Relaxed surfaces of Sn2InNi20B6 (Fm-3m)

Miller indices refer to the conventional cell with roughly a = 10.6 Å. A slab's termination, or an adsorbate's site, needn't be the most stable one. Unless it was free, the lattice is the bulk crystal's, which may come from another functional.

A (111) slab (12 B, 2 In, 40 Ni and 4 Sn atoms), relaxed in r2SCAN with the first 23 atoms held:
58
Lattice="7.4779 0 0 -3.739 6.4761 0 0 0 25.5959" pbc="T T F"
Ni 2.026 1.17 10.922
Ni 5.451 1.17 10.922
Ni 3.739 4.136 10.922
Ni 0 2.841 11.188
Ni -1.279 5.056 11.188
Ni 1.279 5.056 11.188
B 3.739 0.208 11.602
B 2.05 3.134 11.602
B 5.428 3.134 11.602
Sn 0 0 11.749
Ni 3.739 2.159 12.32
Ni 2.46 0.056 13.276
Ni 5.017 0.056 13.276
Ni 1.279 2.103 13.276
Ni 6.199 2.103 13.276
In 0 4.317 13.276
Ni 2.557 4.317 13.276
Ni 4.921 4.317 13.276
Ni 0 0 14.231
Sn 3.739 2.159 14.802
B 0 1.951 14.949
B -2.05 5.501 14.949
B 2.05 5.501 14.949
In 0 0 6.599
Ni 2.515 0.051 7.335
Ni 4.963 0.051 7.335
Ni 1.302 2.152 7.335
Ni 6.176 2.152 7.335
Ni 2.526 4.273 7.335
Ni 4.952 4.273 7.335
Sn 0 4.317 8.018
Ni 3.739 2.159 8.127
B 2.077 1.199 8.895
B 5.401 1.199 8.895
B 3.739 4.077 8.895
Ni 0 1.42 9.266
Ni -2.51 5.766 9.266
Ni 2.51 5.766 9.266
Ni 3.739 0.064 9.539
Ni 1.925 3.206 9.539
Ni 5.553 3.206 9.539
Ni -1.308 3.562 15.383
Ni 1.308 3.562 15.383
Ni 0 5.828 15.383
Ni 1.712 0.988 15.618
Ni 5.766 0.988 15.618
Ni 3.739 4.499 15.618
Ni 0 1.992 17.012
Ni -2.014 5.48 17.012
Ni 2.014 5.48 17.012
Ni 3.739 0.739 17.401
Ni 2.509 2.869 17.401
Ni 4.969 2.869 17.401
B 1.676 0.968 17.63
B 5.802 0.968 17.63
B 3.739 4.541 17.63
Sn 0 4.317 17.794
Ni 0 0 18.32

A (110) slab (18 B, 3 In, 60 Ni and 6 Sn atoms), relaxed in r2SCAN:
87
Lattice="7.4779 0 0 0 10.5754 0 0 0 25.2429" pbc="T T F"
Ni 0 4.113 7.33
Ni 0 6.462 7.33
B 1.595 5.288 7.456
B 5.883 5.288 7.456
Ni 1.278 2.044 7.715
Ni 6.2 2.044 7.715
Ni 1.278 8.532 7.715
Ni 6.2 8.532 7.715
Ni 3.739 5.288 7.75
In 0 0 8.399
Sn 3.739 2.342 8.51
Sn 3.739 8.233 8.51
B 0 2.941 8.938
B 0 7.634 8.938
Ni 2.519 0 8.965
Ni 4.959 0 8.965
Ni 1.853 4.057 8.959
Ni 5.625 4.057 8.959
Ni 1.853 6.519 8.959
Ni 5.625 6.519 8.959
Ni 3.739 5.288 10.115
Ni 1.25 1.763 10.171
Ni 6.228 1.763 10.171
Ni 1.25 8.812 10.171
Ni 6.228 8.812 10.171
Ni 0 4.079 10.598
B 1.71 5.288 10.612
B 5.768 5.288 10.612
Ni 0 6.497 10.598
B 2.065 0 10.936
B 5.413 0 10.936
Ni 3.739 1.243 10.868
Ni 3.739 9.333 10.868
Ni 0 0 11.395
Ni 2.465 3.452 11.352
Ni 5.013 3.452 11.352
Ni 2.465 7.124 11.352
Ni 5.013 7.124 11.352
Ni 2.039 1.207 12.621
Ni 5.439 1.207 12.621
B 3.739 2.374 12.621
Sn 0 2.63 12.621
Ni 1.181 5.288 12.621
In 3.739 5.288 12.621
Ni 6.297 5.288 12.621
Sn 0 7.945 12.621
B 3.739 8.202 12.621
Ni 2.039 9.368 12.621
Ni 5.439 9.368 12.621
Ni 0 0 13.848
Ni 2.465 3.452 13.891
Ni 5.013 3.452 13.891
Ni 2.465 7.124 13.891
Ni 5.013 7.124 13.891
B 2.065 0 14.307
B 5.413 0 14.307
Ni 3.739 1.243 14.375
Ni 3.739 9.333 14.375
Ni 0 4.079 14.645
B 1.71 5.288 14.63
B 5.768 5.288 14.63
Ni 0 6.497 14.645
Ni 1.25 1.763 15.072
Ni 6.228 1.763 15.072
Ni 3.739 5.288 15.128
Ni 1.25 8.812 15.072
Ni 6.228 8.812 15.072
Ni 2.519 0 16.278
Ni 4.959 0 16.278
B 0 2.941 16.305
Ni 1.853 4.057 16.284
Ni 5.625 4.057 16.284
Ni 1.853 6.519 16.284
Ni 5.625 6.519 16.284
B 0 7.634 16.305
Sn 3.739 2.342 16.733
Sn 3.739 8.233 16.733
In 0 0 16.844
Ni 1.278 2.044 17.528
Ni 6.2 2.044 17.528
Ni 3.739 5.288 17.492
Ni 1.278 8.532 17.528
Ni 6.2 8.532 17.528
B 1.595 5.288 17.786
B 5.883 5.288 17.786
Ni 0 4.113 17.913
Ni 0 6.462 17.913

A (100) slab (12 B, 2 In, 40 Ni and 4 Sn atoms), relaxed in r2SCAN:
58
Lattice="7.4779 0 0 0 7.4779 0 0 0 24.9154" pbc="T T F"
Sn 3.739 0 7.222
B 0 0 7.846
Ni 2.405 2.326 8.078
Ni 5.072 2.326 8.078
Ni 2.405 5.152 8.078
Ni 5.072 5.152 8.078
Ni 0 1.78 8.585
Ni 0 5.698 8.585
Ni 1.703 0 8.659
Ni 5.775 0 8.659
In 3.739 3.739 9.692
B 1.672 1.702 9.817
B 5.806 1.702 9.817
Ni 1.174 3.739 9.761
Ni 6.304 3.739 9.761
B 1.672 5.776 9.817
B 5.806 5.776 9.817
Ni 3.739 1.172 9.86
Ni 3.739 6.306 9.86
Ni 0 1.704 11.032
Ni 0 5.774 11.032
Ni 1.724 0 11.062
Ni 5.754 0 11.062
Ni 2.459 2.478 11.604
Ni 5.019 2.478 11.604
Ni 2.459 5 11.604
Ni 5.019 5 11.604
B 0 0 12.206
Sn 0 3.739 12.43
Sn 3.739 0 12.486
B 3.739 3.739 12.71
Ni 1.28 1.261 13.311
Ni 6.198 1.261 13.311
Ni 1.28 6.217 13.311
Ni 6.198 6.217 13.311
Ni 3.739 2.035 13.884
Ni 2.015 3.739 13.854
Ni 5.462 3.739 13.854
Ni 3.739 5.443 13.884
B 2.067 2.037 15.098
B 5.411 2.037 15.098
Ni 0 2.567 15.056
Ni 0 4.911 15.056
B 2.067 5.441 15.098
B 5.411 5.441 15.098
In 0 0 15.224
Ni 2.565 0 15.154
Ni 4.913 0 15.154
Ni 3.739 1.959 16.33
Ni 2.036 3.739 16.256
Ni 5.442 3.739 16.256
Ni 3.739 5.519 16.33
Ni 1.334 1.413 16.837
Ni 6.144 1.413 16.837
Ni 1.334 6.065 16.837
Ni 6.144 6.065 16.837
B 3.739 3.739 17.069
Sn 0 3.739 17.693

A (311) slab (24 B, 4 In, 80 Ni and 8 Sn atoms), relaxed in r2SCAN:
116
Lattice="7.4779 0 0 -3.739 12.4007 0 0 0 26.3642" pbc="T T F"
In 3.739 5.534 7.199
Ni 0 0.084 7.401
Sn 3.739 10.008 7.399
Ni 2.45 7.679 7.496
Ni 5.028 7.679 7.496
Ni -1.229 11.482 7.483
Ni 1.229 11.483 7.483
Ni 3.739 3.085 7.584
B 1.827 3.743 7.696
B 5.651 3.743 7.696
Ni 1.66 1.758 7.933
Ni 5.818 1.757 7.933
B 0 9.971 7.961
Ni 0 7.958 8.156
Ni 0 3.428 8.411
Ni -1.245 5.598 8.372
Ni 1.245 5.598 8.372
Ni -1.723 9.546 8.927
Ni 1.723 9.546 8.927
B 0 1.29 8.98
Sn 3.739 1.035 9.135
B -1.665 7.48 9.271
B 1.665 7.48 9.271
Ni -2.429 12.014 9.436
Ni 2.429 12.014 9.436
Ni 3.739 7.892 9.522
Ni 2.5 3.805 9.552
Ni 4.977 3.805 9.552
Ni 0 11.047 9.708
Ni 0 6.914 10.357
Ni 1.283 1.961 10.49
Ni 6.195 1.961 10.49
Ni 2.504 6.031 10.506
Ni 4.974 6.031 10.506
Ni 3.739 10.076 10.496
Sn 0 4.459 10.741
B -1.7 10.538 10.752
B 1.7 10.538 10.752
B 3.739 4.43 11.055
Ni -1.712 8.481 11.091
Ni 1.713 8.482 11.091
Ni 3.739 2.335 11.326
In 0 0.015 11.597
Ni 2.559 0.008 11.605
Ni 4.918 0.008 11.604
Ni 0 10.017 11.848
Ni 2.025 3.898 12.089
Ni 5.453 3.898 12.089
B 0 7.967 12.145
Sn 3.739 7.885 12.387
B 2.049 1.859 12.454
B 5.429 1.86 12.454
Ni -1.285 6.349 12.563
Ni 1.285 6.349 12.563
Ni 0 2.321 12.677
Ni -2.457 10.486 12.691
Ni 2.457 10.486 12.691
Ni 3.739 5.445 12.828
Ni 3.739 1.319 13.537
Ni 0 4.443 13.688
Ni -1.282 8.678 13.673
Ni 1.282 8.679 13.673
Ni 1.285 0.415 13.801
Ni 6.193 0.415 13.801
B 2.049 4.904 13.91
B 5.429 4.905 13.91
Sn 0 11.28 13.977
B 3.739 11.197 14.22
Ni 2.025 2.866 14.275
Ni 5.453 2.866 14.275
Ni 3.739 9.147 14.516
In 0 6.749 14.767
Ni 2.56 6.756 14.76
Ni 4.919 6.756 14.76
Ni 3.739 4.429 15.038
B 3.739 2.334 15.309
Ni -2.027 10.683 15.273
Ni 2.026 10.683 15.274
Sn 0 2.305 15.624
B -2.039 8.627 15.613
B 2.039 8.627 15.613
Ni 2.504 0.733 15.858
Ni 4.974 0.733 15.858
Ni -1.283 4.803 15.874
Ni 1.283 4.803 15.874
Ni 0 9.088 15.868
Ni 3.739 12.25 16.007
Ni 3.739 8.117 16.656
Ni 2.501 2.959 16.812
Ni 4.977 2.959 16.812
Ni 0 11.273 16.842
Ni -1.31 7.151 16.928
Ni 1.31 7.151 16.928
B -2.074 11.684 17.093
B 2.074 11.684 17.093
Sn 3.739 5.729 17.229
B 0 5.474 17.384
Ni -2.016 9.619 17.437
Ni 2.016 9.618 17.437
Ni 1.245 1.166 17.992
Ni 6.233 1.166 17.993
Ni 0 3.336 17.953
Ni 3.739 11.206 18.208
Ni 1.66 5.007 18.432
Ni 5.818 5.006 18.432
B 3.739 9.194 18.403
B 1.827 3.021 18.668
B 5.651 3.021 18.668
Ni 3.739 3.679 18.78
Ni 2.51 7.682 18.881
Ni 4.968 7.683 18.881
Ni -1.289 11.486 18.868
Ni 1.289 11.485 18.868
Ni 0 6.68 18.963
Sn 0 9.157 18.965
In 3.739 1.23 19.165
